Relaxed surfaces of GaAsZnI (P-3m1)

Miller indices refer to the conventional cell with roughly a = 4.0 Å, c = 15.3 Å. A slab's termination, or an adsorbate's site, needn't be the most stable one. Unless it was free, the lattice is the bulk crystal's, which may come from another functional.

A (0001) slab (2 As, 2 Ga, 2 I and 2 Zn atoms), relaxed in r2SCAN+rVV10:
8
Lattice="4.0446 0 0 -2.0223 3.5027 0 0 0 25.9935" pbc="T T F"
I 0 2.335 7.155
Zn 2.022 1.168 8.605
As 2.022 1.168 10.931
Ga 0 0 11.773
Ga 0 0 14.22
As 0 2.335 15.063
Zn 0 2.335 17.388
I 2.022 1.168 18.839

A (0001) slab (4 As, 4 Ga, 4 I and 4 Zn atoms), relaxed in r2SCAN+rVV10 with the first 8 atoms held:
16
Lattice="4.0446 0 0 -2.0223 3.5027 0 0 0 41.2702" pbc="T T F"
Ga 0 0 14.222
As 0 2.335 15.074
Zn 0 2.335 17.402
I 2.022 1.168 18.853
I 0 2.335 22.417
Zn 2.022 1.168 23.868
As 2.022 1.168 26.197
Ga 0 0 27.048
I 0 2.335 7.155
Zn 2.022 1.168 8.605
As 2.022 1.168 10.931
Ga 0 0 11.773
Ga 0 0 29.497
As 0 2.335 30.339
Zn 0 2.335 32.665
I 2.022 1.168 34.116
